Relaxed structures: Fm-3m KI(100) on Pm-3m K3AuO(110)

3 cells of KI(100) on 2 of K3AuO(110), with [011] along [001]; the film is strained by +4.6% and −1.4% in the plane and −0.1% along its normal. The learned potential PET-MAD placed the film on the substrate, for up to three pairs of terminations. DFT then relaxed up to 6 Å on each side of the interface, with the rest of the substrate held and the rest of the film rigid, and the same atoms of each slab alone.

The interface (12 Au, 18 I, 54 K and 12 O atoms), relaxed in r2SCAN+rVV10:
96
Lattice="5.1855 0 0 0 14.6668 0 0 0 53.76" pbc="T T F"
K 2.588 2.063 6.505
K 2.588 9.396 6.505
O 2.59 0.08 7.898
K 0.002 6.961 7.869
O 2.59 7.414 7.898
K 0.002 14.295 7.869
Au 5.181 3.418 8.143
Au 5.181 10.751 8.143
K 2.59 5.343 9.56
K 2.59 12.677 9.56
K 2.592 1.646 9.949
K 2.592 8.979 9.949
Au 0 0 11.575
K 0 3.667 11.575
O 2.593 3.667 11.575
Au 0 7.333 11.575
K 0 11 11.575
O 2.593 11 11.575
K 2.593 1.833 13.408
K 2.593 5.5 13.408
K 2.593 9.167 13.408
K 2.593 12.833 13.408
K 0 0 15.241
O 2.593 0 15.241
Au 0 3.667 15.241
K 0 7.333 15.241
O 2.593 7.333 15.241
Au 0 11 15.241
K 2.593 1.833 17.075
K 2.593 5.5 17.075
K 2.593 9.167 17.075
K 2.593 12.833 17.075
Au 0 0 18.908
K 0 3.667 18.908
O 2.593 3.667 18.908
Au 0 7.333 18.908
K 0 11 18.908
O 2.593 11 18.908
K 2.593 1.833 20.741
K 2.593 5.5 20.741
K 2.593 9.167 20.741
K 2.593 12.833 20.741
K 0.005 7.332 22.376
O 2.593 7.33 22.511
K 0.004 0.047 22.581
Au 5.177 3.597 22.618
Au 5.177 10.986 22.562
O 2.594 0.017 22.669
K 2.588 5.362 24.226
K 2.594 12.639 24.259
K 2.584 9.125 24.39
K 2.593 1.792 24.669
Au 5.171 7.296 25.517
Au 5.176 14.492 25.918
K 5.182 10.53 26.409
O 2.586 10.78 26.537
K 0 3.777 26.572
O 2.589 4.254 26.643
K 2.578 6.71 27.239
K 2.588 13.034 27.449
K 2.588 9.816 29.093
K 2.582 4.284 29.299
I 5.18 7.187 29.542
I 5.176 2.115 29.814
I 5.181 12.272 29.76
K 2.585 0.028 30.25
I 2.594 9.611 33.017
I 2.591 4.689 33.089
K 0.001 7.149 33.121
K 0 2.329 33.32
K 0.003 11.959 33.293
I 2.599 14.459 33.444
I 5.183 2.252 36.745
K 2.591 4.697 36.745
I 5.183 7.141 36.745
K 2.591 9.586 36.745
I 5.183 12.03 36.745
K 2.591 14.475 36.745
K 5.183 2.252 40.248
I 2.591 4.697 40.248
K 5.183 7.141 40.248
I 2.591 9.586 40.248
K 5.183 12.03 40.248
I 2.591 14.475 40.248
I 5.179 2.253 43.739
I 5.179 7.142 43.739
I 5.179 12.031 43.739
K 2.603 4.706 43.755
K 2.603 9.595 43.755
K 2.603 14.484 43.755
K 0.001 2.254 47.217
K 0.001 7.143 47.217
K 0.001 12.032 47.217
I 2.592 4.697 47.255
I 2.592 9.586 47.255
I 2.592 14.475 47.255

The strained slab of Fm-3m KI(100) alone (18 I and 18 K atoms), relaxed in r2SCAN+rVV10:
36
Lattice="5.1855 0 0 0 14.6668 0 0 0 30.72" pbc="T T F"
I 0.001 2.262 6.603
I 0.001 7.151 6.603
I 0.001 12.039 6.603
K 2.595 4.704 6.665
K 2.595 9.593 6.665
K 2.595 14.482 6.665
K 0.001 2.257 10.102
I 2.592 4.703 10.126
K 0.001 7.145 10.102
I 2.592 9.592 10.126
K 0.001 12.034 10.102
I 2.592 14.481 10.126
I 5.183 2.252 13.607
K 2.591 4.697 13.607
I 5.183 7.141 13.607
K 2.591 9.586 13.607
I 5.183 12.03 13.607
K 2.591 14.475 13.607
K 5.183 2.252 17.11
I 2.591 4.697 17.11
K 5.183 7.141 17.11
I 2.591 9.586 17.11
K 5.183 12.03 17.11
I 2.591 14.475 17.11
I 5.179 2.253 20.602
K 2.603 4.706 20.617
I 5.179 7.142 20.602
K 2.603 9.595 20.617
I 5.179 12.031 20.602
K 2.603 14.484 20.617
K 0.001 2.254 24.079
I 2.592 4.697 24.117
K 0.001 7.143 24.079
I 2.592 9.586 24.117
K 0.001 12.032 24.079
I 2.592 14.475 24.117
